Relaxed crystal structures

InAlSe2 (I4/mcm), relaxed in HSE06:
{"group": "I4/mcm", "cell": {"a": 8.16, "c": 6.28}, "sites": [["In", "4a", 0, 0, 0.25], ["Al", "4b", 0, 0.5, 0.25], ["Se", "8h", 0.1584, 0.6584, 0]]}

Rb2InAlF6 (Fm-3m), relaxed in HSE06:
{"group": "Fm-3m", "cell": {"a": 8.914}, "sites": [["Rb", "8c", 0.25, 0.25, 0.25], ["In", "4a", 0, 0, 0], ["Al", "4b", 0.5, 0.5, 0.5], ["F", "24e", 0.2959, 0, 0]]}

InAl(BO3)2 (R-3), relaxed in HSE06:
{"group": "R-3", "cell": {"a": 4.638, "c": 14.671}, "sites": [["In", "3a", 0, 0, 0], ["Al", "3b", 0, 0, 0.5], ["B", "6c", 0, 0, 0.2419], ["O", "18f", 0.0238, 0.3866, 0.9103]]}
